Relaxed structures from a DFT study of N on Si's site at the stacking fault on (001) in TiSi2 (Fddd)

They can include metastable forms and reference structures, such as a clean host or a free molecule. Learned potentials proposed many of the starting structures, and made any amorphous part.

A guest at one site (NSi71Ti36), relaxed in r2SCAN:
108
Lattice="7.1151 4.1322 0 -7.1573 4.1322 0 -1.1788 -2.0661 25.6527" pbc="T T T"
Si 1.163 0.679 1.017
Ti -1.195 2.072 1.02
Ti 3.562 2.071 1.02
Si -3.556 3.462 1.018
Si 1.202 3.463 1.017
Si 5.959 3.461 1.018
Si -1.236 4.811 1.016
Si 3.52 4.809 1.017
Ti 1.163 6.204 1.019
Ti -4.781 4.127 3.149
Si 0.017 1.389 3.155
Si -2.417 2.738 3.154
Si 2.34 2.737 3.152
Ti -0.022 4.128 3.151
Ti 4.735 4.129 3.15
Si -2.382 5.52 3.153
Si 2.375 5.522 3.153
Si -0.06 6.871 3.152
Ti -0.001 -0.005 5.289
Si -2.363 1.383 5.287
Si 2.396 1.385 5.284
Si -4.804 2.735 5.286
Si -0.039 2.735 5.283
Si 4.711 2.735 5.28
Ti -2.401 4.127 5.287
Ti 2.355 4.129 5.282
Si -0.004 5.516 5.283
Si -1.237 0.661 7.429
Ti 1.171 2.047 7.412
Ti -3.589 2.052 7.413
Si -5.933 3.446 7.432
Si -1.18 3.433 7.42
Si 3.581 3.449 7.413
Si -3.633 4.789 7.421
Si 1.121 4.796 7.417
Ti -1.23 6.185 7.399
Ti 3.549 2.055 9.549
Si 1.195 3.43 9.547
Si -1.232 4.8 9.526
Si 1.152 0.667 9.589
Ti -1.211 2.051 9.589
Si -3.582 3.424 9.58
Si 5.959 3.422 9.564
Si 3.505 4.799 9.569
Ti 1.161 6.177 9.582
Si -2.332 5.429 11.597
Si -0.007 1.298 11.719
Si -2.44 2.822 11.73
Si 2.317 2.829 11.698
Ti 4.708 4.046 11.719
Ti -0.02 4.108 11.676
Si 2.389 5.413 11.726
Si -0.058 6.903 11.723
Ti -4.754 4.165 11.772
Si -1.26 0.681 13.87
Ti 1.188 1.979 13.877
Ti -3.595 2.072 13.893
Si 3.536 3.048 13.902
Si -6 3.32 13.878
Si -1.166 3.334 13.853
Si 1.149 4.817 13.856
Ti -1.272 6.111 13.881
N -3.833 5.281 14.299
Ti -2.467 4.191 15.888
Ti 0.021 0.026 16.001
Si -2.352 1.395 16.001
Si 2.418 1.395 15.966
Si -4.817 2.743 16.017
Si -0.041 2.77 15.994
Ti 2.376 4.143 15.998
Si 0.012 5.509 15.989
Si 4.788 2.869 16.054
Si -4.706 1.418 18.145
Si 0.054 1.42 18.139
Si -7.173 2.755 18.14
Si -2.409 2.786 18.108
Si 2.352 2.778 18.144
Ti -4.761 4.163 18.134
Ti -0.001 4.158 18.148
Si -2.359 5.549 18.103
Ti -2.353 0.042 18.178
Si -1.136 -0.66 20.279
Si -3.588 0.697 20.283
Si 1.176 0.691 20.274
Ti -5.949 2.079 20.272
Ti -1.192 2.083 20.258
Ti 3.573 2.082 20.262
Si -3.548 3.476 20.262
Si 1.208 3.47 20.276
Si -1.232 4.825 20.268
Si -1.208 0.691 22.401
Ti -3.566 2.086 22.406
Ti 1.192 2.081 22.409
Si -5.928 3.472 22.403
Si -1.169 3.472 22.399
Si 3.584 3.47 22.403
Si -3.61 4.822 22.399
Si 1.15 4.819 22.404
Ti -1.209 6.212 22.406
Ti 0.004 0.006 24.535
Si -2.353 1.4 24.538
Si 2.405 1.398 24.539
Si -4.791 2.747 24.539
Si -0.035 2.747 24.538
Si 4.724 2.748 24.537
Ti -2.394 4.138 24.534
Ti 2.362 4.137 24.536
Si 0.003 5.531 24.54

A guest at one site (NSi71Ti36), relaxed in r2SCAN:
108
Lattice="7.1151 4.1322 0 -7.1573 4.1322 0 -1.1788 -2.0661 25.6527" pbc="T T T"
Si 1.165 0.687 1.013
Ti -1.191 2.079 1.018
Ti 3.567 2.079 1.015
Si -3.55 3.469 1.012
Si 1.206 3.468 1.015
Si 5.963 3.469 1.014
Si -1.233 4.818 1.013
Si 3.524 4.822 1.013
Ti 1.167 6.214 1.017
Si 0.02 1.394 3.149
Si -2.414 2.744 3.148
Si 2.344 2.743 3.148
Ti -4.778 4.134 3.145
Ti -0.02 4.134 3.144
Ti 4.737 4.135 3.144
Si -2.381 5.527 3.15
Si 2.377 5.527 3.149
Si -0.055 6.876 3.149
Ti 0.002 0.001 5.281
Si -2.361 1.388 5.278
Si 2.397 1.388 5.278
Si -4.797 2.742 5.278
Si -0.039 2.742 5.278
Si 4.717 2.742 5.276
Ti -2.399 4.134 5.281
Ti 2.358 4.133 5.28
Si -0.002 5.521 5.278
Si -1.235 0.665 7.417
Ti -3.584 2.056 7.4
Ti 1.173 2.055 7.4
Si -5.931 3.449 7.418
Si -1.172 3.449 7.417
Si 3.584 3.451 7.415
Si -3.636 4.795 7.415
Si 1.122 4.796 7.416
Ti -1.228 6.188 7.397
Si 1.142 0.678 9.56
Ti -1.205 2.054 9.571
Ti 3.55 2.055 9.564
Si -3.559 3.428 9.559
Si 1.2 3.427 9.556
Si 5.957 3.426 9.557
Si -1.257 4.813 9.553
Si 3.505 4.808 9.557
Ti 1.153 6.187 9.569
Si 0.006 1.308 11.72
Si -2.432 2.778 11.712
Si 2.331 2.779 11.707
Ti -4.793 4.111 11.694
Ti -0.034 4.108 11.681
Ti 4.73 4.11 11.695
Si -2.402 5.443 11.698
Si 2.368 5.451 11.709
Si -0.064 6.915 11.709
Si 1.14 4.837 13.832
Si -1.211 0.701 13.895
Ti -3.596 2.047 13.9
Ti 1.174 2.046 13.896
Si -5.977 3.396 13.883
Si -1.198 3.364 13.851
Si 3.559 3.367 13.859
Si -3.627 4.847 13.863
Ti -1.243 6.172 13.86
Si 0.012 5.436 15.902
Si 2.401 1.332 16.033
Si -2.365 1.359 16.017
Si -4.86 2.709 16.027
Si 4.689 2.712 16.013
Si -0.061 2.755 16.014
Ti -2.401 4.111 15.997
Ti 2.348 4.091 15.989
Ti -0.033 -0.085 16.121
Si -4.621 1.337 18.127
Si -2.436 2.749 18.147
Si 2.335 2.737 18.149
Si -2.441 5.482 18.133
Ti -2.288 -0.021 18.161
Si 0.034 1.498 18.159
Ti -4.904 4.075 18.19
Ti -0.006 4.216 18.157
N -7.2 2.896 18.707
Ti -6.01 2.121 20.137
Si -1.088 -0.692 20.218
Si -3.548 0.677 20.269
Si 1.196 0.802 20.323
Ti -1.195 2.083 20.284
Ti 3.594 2.096 20.272
Si -3.56 3.481 20.262
Si 1.212 3.491 20.271
Si -1.285 4.787 20.292
Si -1.194 0.696 22.409
Ti -3.554 2.095 22.396
Ti 1.197 2.115 22.425
Si -5.924 3.487 22.376
Si -1.156 3.487 22.416
Si 3.602 3.483 22.405
Si -3.614 4.831 22.405
Si 1.148 4.85 22.387
Ti -1.203 6.225 22.392
Ti 0.011 0.014 24.528
Si -2.35 1.405 24.535
Si 2.411 1.408 24.54
Si -4.791 2.753 24.53
Si -0.032 2.757 24.549
Si 4.733 2.753 24.539
Ti -2.397 4.145 24.532
Ti 2.365 4.15 24.523
Si 0.007 5.543 24.533

A guest at one site (NSi71Ti36), relaxed in r2SCAN:
108
Lattice="7.1151 4.1322 0 -7.1573 4.1322 0 -1.1788 -2.0661 25.6527" pbc="T T T"
Si 1.122 0.707 1.012
Ti -1.22 2.121 1.017
Ti 3.531 2.097 1.023
Si -3.567 3.512 1.021
Si 1.171 3.501 1.016
Si 5.936 3.478 0.97
Si -1.276 4.89 0.962
Ti 1.144 6.252 1.01
Si 3.508 4.876 1.054
Si -0.006 1.426 3.145
Ti -4.806 4.16 3.139
Ti -0.056 4.169 3.127
Ti 4.719 4.157 3.14
Si -2.401 5.557 3.147
Si -0.091 6.9 3.14
Si -2.443 2.773 3.151
Si 2.317 2.776 3.151
Si 2.34 5.558 3.156
Ti -0.01 0.026 5.276
Si -2.37 1.413 5.275
Si 2.386 1.414 5.275
Si -4.81 2.771 5.279
Si -0.054 2.77 5.272
Si 4.702 2.766 5.28
Ti -2.41 4.159 5.28
Ti 2.347 4.158 5.28
Si -0.011 5.545 5.274
Si -1.245 0.682 7.414
Ti -3.594 2.074 7.396
Ti 1.162 2.074 7.395
Si -5.942 3.468 7.414
Si -1.182 3.468 7.414
Si 3.576 3.467 7.415
Si -3.644 4.814 7.416
Si 1.112 4.814 7.414
Ti -1.237 6.205 7.398
Si 1.153 0.694 9.555
Ti -1.195 2.068 9.567
Ti 3.563 2.068 9.567
Si -3.547 3.441 9.554
Si 1.21 3.441 9.556
Si 5.967 3.441 9.555
Si -1.246 4.825 9.557
Si 3.512 4.827 9.557
Ti 1.162 6.201 9.565
Si 0.02 1.321 11.709
Si -2.412 2.793 11.71
Si 2.346 2.792 11.711
Ti -4.776 4.12 11.684
Ti -0.018 4.119 11.687
Ti 4.739 4.121 11.686
Si -2.379 5.454 11.712
Si 2.377 5.452 11.71
Si -0.055 6.924 11.711
Si -1.201 0.705 13.862
Ti -3.565 2.04 13.889
Ti 1.194 2.038 13.888
Si -5.928 3.368 13.863
Si -1.173 3.367 13.866
Si 3.587 3.367 13.867
Si -3.605 4.842 13.861
Si 1.157 4.837 13.869
Ti -1.208 6.172 13.892
Ti 0.011 -0.039 16.012
Si -2.341 1.322 16.008
Si 2.431 1.345 16.017
Si -4.787 2.723 16.015
Si -0.031 2.721 16.015
Si 4.709 2.712 16.026
Ti -2.388 4.105 16.011
Ti 2.371 4.083 16.023
Si 0.022 5.468 16.02
Si 0.073 1.358 18.148
Si -2.375 2.696 18.114
Ti -2.339 -0.039 18.182
Si -4.699 1.346 18.154
Si -7.18 2.689 18.159
Si 2.385 2.665 18.211
Ti -4.766 4.094 18.168
Ti 0.018 4.087 18.175
Si -2.364 5.499 18.204
Si -3.511 3.329 20.176
Si -1.139 -0.73 20.31
Si -3.575 0.635 20.297
Si 1.152 0.615 20.306
Ti -5.919 2.037 20.288
Ti -1.181 2.015 20.266
Si 1.228 3.414 20.308
Si -1.176 4.743 20.274
Ti 3.587 1.858 20.601
Si -1.22 0.663 22.406
Ti -3.563 2.13 22.39
Ti 1.24 2.051 22.444
Si -6.022 3.412 22.413
Si -1.089 3.395 22.362
Si 1.129 4.812 22.422
N -3.33 4.981 22.415
Ti -1.319 6.142 22.419
Si 3.568 3.574 22.468
Ti -2.56 4.257 24.245
Ti -0.009 0.047 24.539
Si -2.382 1.437 24.525
Si -4.854 2.768 24.525
Si -0.065 2.781 24.536
Si -0.037 5.568 24.523
Si 4.69 2.829 24.56
Ti 2.324 4.174 24.561
Si 2.313 1.493 24.652

A guest at one site (NSi71Ti36), relaxed in r2SCAN:
108
Lattice="7.1151 4.1322 0 -7.1573 4.1322 0 -1.1788 -2.0661 25.6527" pbc="T T T"
Ti 3.53 2.263 0.725
Si 1.14 0.728 0.998
Ti -1.238 2.096 1.019
Si -3.582 3.499 1.011
Si 1.137 3.524 1.034
Si 5.962 3.519 1.001
Si -1.268 4.846 1
Ti 1.14 6.249 1.041
Si 3.473 4.927 1.123
Si 0.007 1.439 3.145
Si -2.442 2.785 3.148
Si 2.331 2.766 3.102
Ti -4.818 4.169 3.135
Ti -0.059 4.175 3.142
Ti 4.723 4.169 3.148
Si -2.435 5.594 3.093
Si 2.322 5.565 3.185
Si -0.102 6.905 3.154
Ti -0.014 0.036 5.273
Si -2.381 1.426 5.277
Si 2.389 1.429 5.267
Si -4.812 2.787 5.283
Si -0.06 2.778 5.272
Si 4.695 2.774 5.273
Ti -2.416 4.18 5.26
Ti 2.343 4.159 5.273
Si -0.019 5.558 5.278
Si -1.249 0.696 7.412
Ti -3.598 2.087 7.396
Ti 1.159 2.087 7.392
Si -5.946 3.483 7.415
Si -1.187 3.484 7.407
Si 3.574 3.485 7.416
Si -3.65 4.824 7.41
Si 1.109 4.827 7.412
Ti -1.241 6.22 7.395
Si 1.151 0.709 9.554
Ti -1.198 2.083 9.563
Ti 3.56 2.082 9.566
Si -3.551 3.456 9.552
Si 1.206 3.454 9.551
Si 5.964 3.456 9.554
Si -1.249 4.84 9.554
Si 3.508 4.84 9.555
Ti 1.159 6.215 9.564
Si 0.018 1.336 11.707
Si -2.416 2.806 11.709
Si 2.342 2.807 11.707
Ti -4.779 4.134 11.683
Ti -0.021 4.134 11.684
Ti 4.736 4.135 11.684
Si -2.381 5.469 11.708
Si 2.374 5.468 11.709
Si -0.058 6.94 11.71
Si -1.205 0.722 13.863
Ti -3.569 2.054 13.888
Ti 1.189 2.056 13.886
Si -5.932 3.382 13.864
Si -1.174 3.381 13.863
Si 3.582 3.381 13.862
Si -3.608 4.856 13.863
Si 1.15 4.855 13.863
Ti -1.209 6.187 13.889
Ti 0.007 -0.027 16.009
Si -2.34 1.345 16.014
Si 2.42 1.349 16.013
Si -4.798 2.734 16.019
Si -0.042 2.736 16.02
Si 4.717 2.733 16.019
Ti -2.392 4.107 16.005
Ti 2.366 4.107 16.005
Si 0.018 5.478 16.021
Si -2.397 2.705 18.148
Ti -2.351 -0.028 18.178
Si -4.702 1.36 18.153
Si 0.064 1.365 18.165
Si -7.164 2.705 18.159
Si 2.343 2.706 18.158
Ti -4.761 4.108 18.178
Ti 0.014 4.095 18.192
Si -2.346 5.489 18.154
Si -1.12 -0.706 20.295
Si -3.59 0.623 20.286
Si 1.18 0.659 20.339
Ti -5.937 2.012 20.292
Ti -1.186 2.014 20.298
Ti 3.584 2.037 20.285
Si -3.549 3.388 20.254
Si 1.235 3.375 20.346
Si -1.213 4.767 20.293
Si -3.527 4.708 22.306
Si -1.18 0.631 22.437
Ti -3.543 2.026 22.4
Si -5.912 3.37 22.401
Si -1.155 3.418 22.424
Si 3.636 3.433 22.434
Si 1.164 4.763 22.435
Ti -1.209 6.154 22.422
Ti 1.343 1.942 22.72
Ti 0.1 0.057 24.544
N 2.11 1.23 24.545
Si -2.346 1.387 24.538
Si -4.787 2.628 24.493
Si 4.799 2.786 24.546
Ti -2.459 4.148 24.518
Si -0.132 2.804 24.599
Ti 2.344 4.07 24.569
Si 0.001 5.536 24.555

A guest at one site (NSi71Ti36), relaxed in r2SCAN:
108
Lattice="7.1151 4.1322 0 -7.1573 4.1322 0 -1.1788 -2.0661 25.6527" pbc="T T T"
Si 1.158 0.671 1.021
Ti -1.201 2.064 1.025
Ti 3.557 2.062 1.024
Si -3.562 3.454 1.022
Si 1.196 3.454 1.021
Si 5.953 3.453 1.022
Si -1.242 4.803 1.021
Si 3.514 4.802 1.022
Ti 1.157 6.196 1.025
Si 0.018 1.394 3.159
Si -2.416 2.744 3.157
Si 2.341 2.742 3.156
Ti -4.78 4.133 3.153
Ti -0.022 4.133 3.153
Ti 4.736 4.134 3.154
Si -2.382 5.525 3.156
Si 2.376 5.526 3.156
Si -0.06 6.876 3.157
Ti 0.001 0.005 5.292
Si -2.362 1.393 5.288
Si 2.398 1.395 5.286
Si -4.801 2.744 5.289
Si -0.037 2.745 5.287
Si 4.714 2.744 5.282
Ti -2.398 4.136 5.29
Ti 2.358 4.138 5.284
Si 0 5.525 5.285
Si -1.229 0.688 7.429
Ti -3.58 2.076 7.415
Ti 1.181 2.07 7.415
Si -5.923 3.466 7.432
Si -1.17 3.459 7.423
Si 3.591 3.474 7.41
Si -3.624 4.811 7.422
Si 1.129 4.813 7.422
Ti -1.219 6.208 7.401
Ti 3.563 2.087 9.544
Si -1.229 4.83 9.535
Si 1.169 0.693 9.593
Ti -1.198 2.082 9.591
Si -3.576 3.455 9.578
Si 1.22 3.451 9.56
Si 5.973 3.453 9.554
Si 3.51 4.829 9.567
Ti 1.167 6.2 9.583
Si -2.34 5.486 11.602
Si 0.017 1.34 11.721
Si 2.368 2.82 11.717
Si -2.417 2.865 11.729
Ti 0 4.141 11.675
Ti 4.744 4.123 11.691
Si 2.396 5.466 11.738
Si -0.067 6.925 11.718
Ti -4.749 4.18 11.778
Si -1.096 3.319 13.843
Si -1.233 0.725 13.863
Ti 1.25 1.995 13.883
Ti -3.604 2.194 13.91
Si -6.036 3.332 13.876
Si 3.55 3.512 13.854
Si 1.127 4.863 13.857
Ti -1.318 6.136 13.875
N -3.727 4.851 14.45
Ti -2.482 4.144 15.867
Ti -0.022 -0.011 16.007
Si 2.43 1.303 15.96
Si -2.374 1.376 15.999
Si -0.029 2.718 15.998
Si 4.706 2.82 16.024
Ti 2.335 4.102 15.997
Si -0.026 5.486 15.992
Si -4.911 2.679 16.059
Si 0.034 1.376 18.147
Si -2.438 2.744 18.134
Si 2.328 2.72 18.148
Si -2.38 5.512 18.109
Ti -2.378 0.002 18.165
Si -4.721 1.374 18.16
Si -7.201 2.721 18.152
Ti -4.781 4.118 18.157
Ti -0.016 4.121 18.152
Si -1.16 -0.686 20.282
Si -3.596 0.665 20.289
Si 1.16 0.663 20.286
Ti -5.968 2.05 20.279
Ti -1.204 2.056 20.267
Ti 3.557 2.051 20.268
Si -3.561 3.444 20.277
Si 1.195 3.441 20.28
Si -1.248 4.796 20.273
Si -1.222 0.667 22.408
Ti -3.58 2.058 22.413
Ti 1.177 2.056 22.415
Si -5.942 3.447 22.41
Si -1.183 3.448 22.406
Si 3.57 3.443 22.409
Si -3.625 4.797 22.408
Si 1.135 4.793 22.41
Ti -1.223 6.188 22.411
Ti -0.003 -0.006 24.54
Si -2.36 1.387 24.544
Si 2.397 1.386 24.545
Si -4.798 2.735 24.545
Si -0.042 2.735 24.545
Si 4.716 2.735 24.543
Ti -2.402 4.126 24.54
Ti 2.355 4.125 24.542
Si -0.005 5.519 24.545

A guest at one site (NSi71Ti36), relaxed in r2SCAN:
108
Lattice="7.1151 4.1322 0 -7.1573 4.1322 0 -1.1788 -2.0661 25.6527" pbc="T T T"
Si 1.164 0.68 1.015
Ti -1.195 2.072 1.018
Ti 3.563 2.07 1.021
Si -3.556 3.461 1.018
Si 1.201 3.46 1.016
Si 5.959 3.461 1.018
Si -1.236 4.811 1.016
Si 3.522 4.809 1.016
Ti 1.163 6.203 1.02
Ti -4.782 4.126 3.148
Ti -0.024 4.125 3.149
Ti 4.733 4.125 3.149
Si 0.017 1.387 3.153
Si -2.418 2.735 3.152
Si 2.339 2.736 3.152
Si -2.384 5.517 3.154
Si 2.373 5.518 3.154
Si -0.061 6.867 3.153
Ti -0.004 -0.007 5.286
Si -2.364 1.381 5.283
Si 2.393 1.381 5.283
Si -4.803 2.733 5.281
Si -0.045 2.733 5.282
Si 4.712 2.732 5.283
Ti -2.402 4.125 5.287
Ti 2.355 4.125 5.285
Si -0.006 5.512 5.283
Si -1.242 0.66 7.42
Ti -3.591 2.045 7.403
Ti 1.168 2.047 7.407
Si -5.933 3.441 7.42
Si -1.178 3.441 7.426
Si 3.582 3.44 7.422
Si -3.641 4.789 7.423
Si 1.117 4.786 7.42
Ti -1.231 6.18 7.404
Si 1.138 0.667 9.565
Ti -1.205 2.048 9.583
Ti 3.544 2.046 9.578
Si -3.567 3.418 9.556
Si 1.201 3.42 9.568
Si 5.948 3.425 9.552
Si -1.259 4.805 9.564
Si 3.498 4.799 9.56
Ti 1.149 6.174 9.568
Si 0.021 1.314 11.724
Si -2.432 2.777 11.71
Si 2.327 2.768 11.74
Ti -4.792 4.1 11.693
Ti -0.036 4.112 11.696
Ti 4.732 4.112 11.691
Si -2.407 5.44 11.705
Si 2.36 5.429 11.702
Si -0.079 6.91 11.694
Si -5.96 3.246 13.804
Si 3.604 3.399 13.845
Si -1.204 0.698 13.865
Ti -3.581 2.025 13.872
Si -1.233 3.379 13.869
Si -3.708 4.84 13.929
Si 1.134 4.812 13.869
Ti -1.246 6.153 13.883
Ti 1.224 1.991 14.018
N 2.41 1.185 15.469
Ti 0.133 0.045 15.965
Si -2.345 1.354 15.999
Si -4.818 2.632 15.986
Si -0.155 2.801 16.024
Si 4.814 2.803 16.013
Ti 2.345 4.03 16.01
Ti -2.491 4.148 15.998
Si 0.007 5.495 16.004
Ti -4.743 4.209 18.028
Si -4.711 1.382 18.139
Si 0.096 1.432 18.121
Si -7.182 2.771 18.115
Si -2.415 2.75 18.13
Si -2.354 5.568 18.132
Ti -2.37 0.01 18.158
Si 2.33 2.796 18.248
Ti -0.007 4.164 18.173
Si -3.559 3.49 20.235
Si -1.126 -0.652 20.272
Si -3.573 0.702 20.279
Si 1.199 0.682 20.251
Ti -5.952 2.078 20.263
Ti -1.174 2.083 20.255
Ti 3.586 2.086 20.299
Si 1.205 3.474 20.302
Si -1.237 4.822 20.278
Si -1.208 0.693 22.397
Ti -3.565 2.092 22.398
Ti 1.194 2.076 22.409
Si -5.926 3.47 22.397
Si -1.166 3.47 22.402
Si 3.585 3.48 22.414
Si -3.607 4.817 22.406
Si 1.151 4.829 22.411
Ti -1.209 6.214 22.405
Ti 0.005 0.005 24.532
Si -2.354 1.399 24.536
Si 2.406 1.399 24.543
Si -4.791 2.746 24.537
Si -0.032 2.747 24.538
Si 4.724 2.746 24.539
Ti -2.394 4.137 24.535
Ti 2.363 4.139 24.539
Si 0.001 5.532 24.541

A guest at one site (NSi71Ti36), relaxed in r2SCAN:
108
Lattice="7.1151 4.1322 0 -7.1573 4.1322 0 -1.1788 -2.0661 25.6527" pbc="T T T"
Si 1.159 0.668 1.016
Ti -1.199 2.061 1.022
Ti 3.559 2.061 1.017
Si 1.196 3.449 1.019
Si -3.56 3.45 1.015
Si 5.955 3.453 1.017
Si -1.24 4.803 1.021
Si 3.518 4.804 1.015
Ti 1.159 6.196 1.019
Ti -4.78 4.127 3.147
Ti -0.022 4.127 3.146
Ti 4.735 4.128 3.147
Si 0.017 1.387 3.152
Si -2.417 2.738 3.152
Si 2.342 2.736 3.152
Si -2.385 5.519 3.152
Si 2.374 5.519 3.15
Si -0.058 6.869 3.151
Ti 0 -0.003 5.283
Si -2.363 1.385 5.281
Si 2.395 1.385 5.28
Si -4.799 2.738 5.28
Si -0.041 2.738 5.28
Si 4.716 2.738 5.279
Ti -2.401 4.13 5.284
Ti 2.357 4.129 5.283
Si -0.004 5.517 5.279
Si -1.231 0.673 7.419
Ti -3.581 2.063 7.402
Ti 1.177 2.063 7.401
Si -5.926 3.458 7.418
Si -1.169 3.457 7.419
Si 3.588 3.457 7.417
Si -3.634 4.803 7.418
Si 1.126 4.804 7.417
Ti -1.223 6.196 7.399
Si 1.148 0.69 9.562
Ti -1.2 2.066 9.573
Ti 3.556 2.065 9.567
Si -3.552 3.44 9.561
Si 1.204 3.439 9.556
Si 5.964 3.436 9.558
Si -1.253 4.825 9.555
Si 3.511 4.819 9.558
Ti 1.158 6.199 9.569
Si 0.012 1.33 11.722
Si -2.417 2.804 11.715
Si 2.337 2.795 11.704
Ti -4.782 4.133 11.695
Ti -0.025 4.13 11.681
Ti 4.74 4.134 11.693
Si -2.389 5.465 11.705
Si 2.381 5.478 11.706
Si -0.055 6.935 11.711
Si 3.553 3.411 13.843
Si 1.158 4.86 13.818
Si -1.207 0.735 13.892
Ti -3.587 2.082 13.899
Ti 1.18 2.07 13.894
Si -5.961 3.424 13.885
Si -1.19 3.403 13.864
Si -3.614 4.875 13.867
Ti -1.23 6.208 13.868
Si 0.057 5.452 15.888
Si -2.351 1.408 16.018
Si 2.426 1.369 16.022
Si -4.846 2.756 16.029
Si -0.052 2.761 16.022
Si 4.628 2.757 15.985
Ti 2.353 4.13 15.99
Ti -2.367 4.186 16.027
Ti -0.04 -0.064 16.107
Si -4.674 1.397 18.142
Si 2.37 2.743 18.146
Ti -2.311 0.036 18.156
Si 0.058 1.484 18.164
Si -2.433 2.798 18.157
Ti -4.825 4.127 18.174
Ti 0.021 4.209 18.165
Si -2.07 5.731 18.167
N -7.675 2.757 18.518
Si -1.113 -0.684 20.221
Ti -6.058 2.079 20.179
Si -3.595 0.666 20.268
Si 1.148 0.681 20.307
Ti -1.213 2.048 20.29
Ti 3.564 2.057 20.276
Si -3.582 3.461 20.275
Si 1.207 3.456 20.271
Si -1.31 4.723 20.325
Si -1.224 0.681 22.436
Ti -3.57 2.068 22.402
Ti 1.186 2.069 22.408
Si -5.933 3.443 22.391
Si -1.169 3.443 22.431
Si 3.583 3.455 22.399
Si -3.616 4.8 22.416
Si 1.142 4.819 22.382
Ti -1.219 6.202 22.397
Ti 0.001 -0.009 24.538
Si -2.36 1.387 24.544
Si 2.402 1.387 24.54
Si -4.796 2.734 24.535
Si 4.722 2.735 24.54
Ti -2.4 4.124 24.543
Ti 2.356 4.13 24.527
Si -0.003 5.52 24.532
Si -0.03 2.731 24.55

A guest at one site (NSi71Ti36), relaxed in r2SCAN:
108
Lattice="7.1151 4.1322 0 -7.1573 4.1322 0 -1.1788 -2.0661 25.6527" pbc="T T T"
Si 1.119 0.665 1.011
Ti -1.231 2.06 1.002
Ti 3.52 2.06 1.04
Si 5.925 3.434 0.991
Si -3.579 3.465 1.016
Si 1.161 3.455 1.02
Si -1.274 4.83 0.975
Si 3.496 4.817 1.037
Ti 1.136 6.208 1.006
Si -0.011 1.395 3.142
Si -2.442 2.737 3.147
Ti -4.804 4.132 3.141
Ti -0.056 4.136 3.135
Ti 4.713 4.127 3.146
Si -2.404 5.523 3.149
Si -0.084 6.871 3.142
Si 2.311 2.747 3.157
Si 2.343 5.529 3.153
Ti -0.013 0.001 5.276
Si -2.374 1.387 5.276
Si 2.384 1.387 5.276
Si -4.812 2.744 5.278
Si -0.055 2.743 5.274
Si 4.702 2.74 5.28
Ti -2.413 4.132 5.279
Ti 2.344 4.134 5.28
Si -0.016 5.52 5.274
Si -1.241 0.672 7.415
Ti -3.59 2.064 7.398
Ti 1.167 2.064 7.395
Si -5.938 3.458 7.412
Si -1.179 3.458 7.413
Si 3.58 3.457 7.414
Si -3.64 4.804 7.415
Si 1.116 4.804 7.415
Ti -1.233 6.196 7.398
Si 1.155 0.69 9.556
Ti -1.194 2.065 9.567
Ti 3.564 2.065 9.566
Si -3.547 3.437 9.554
Si 1.212 3.437 9.554
Si 5.968 3.438 9.555
Si -1.244 4.821 9.556
Si 3.514 4.822 9.557
Ti 1.164 6.197 9.564
Si 0.026 1.333 11.71
Si -2.406 2.805 11.708
Si 2.353 2.805 11.708
Ti -4.768 4.133 11.685
Ti -0.011 4.132 11.684
Ti 4.745 4.132 11.686
Si -2.372 5.465 11.71
Si 2.385 5.464 11.71
Si -0.047 6.934 11.708
Si -1.202 0.736 13.863
Ti -3.564 2.068 13.887
Ti 1.197 2.064 13.885
Si -5.927 3.393 13.863
Si -1.172 3.397 13.862
Si 3.586 3.393 13.866
Si -3.6 4.868 13.863
Si 1.158 4.865 13.862
Ti -1.207 6.202 13.888
Ti 0.014 -0.003 16.006
Si -2.335 1.375 16.017
Si 2.431 1.375 16.018
Si -4.786 2.77 16.015
Si -0.027 2.758 16.003
Si 4.72 2.758 16.023
Ti -2.38 4.137 16.012
Ti 2.377 4.132 16.015
Si 0.028 5.512 16.01
Si 0.075 1.4 18.14
Si -2.395 2.751 18.15
Ti -2.336 0.009 18.182
Si -4.686 1.406 18.15
Si -7.158 2.732 18.152
Si 2.375 2.725 18.171
Ti -4.739 4.137 18.189
Ti 0.036 4.123 18.151
Si -2.331 5.525 18.181
Si -1.104 4.779 20.243
Si -1.135 -0.691 20.302
Si 1.126 0.649 20.275
Si -3.57 0.716 20.293
Ti -5.906 2.083 20.288
Ti -1.177 2.058 20.275
Si 1.241 3.451 20.292
Ti 3.587 1.99 20.426
Si -3.53 3.526 20.354
N -3.468 4.719 21.865
Si -1.213 0.663 22.409
Ti 1.252 2.041 22.422
Ti -3.554 2.144 22.417
Si -6.01 3.421 22.424
Si -1.088 3.41 22.395
Si 3.582 3.575 22.428
Si 1.141 4.815 22.405
Ti -1.328 6.122 22.386
Ti -2.496 4.153 24.402
Ti -0.025 0.004 24.542
Si -2.382 1.389 24.533
Si -0.047 2.729 24.541
Si 4.647 2.717 24.523
Si -4.849 2.752 24.535
Ti 2.317 4.142 24.549
Si -0.043 5.54 24.517
Si 2.339 1.429 24.641
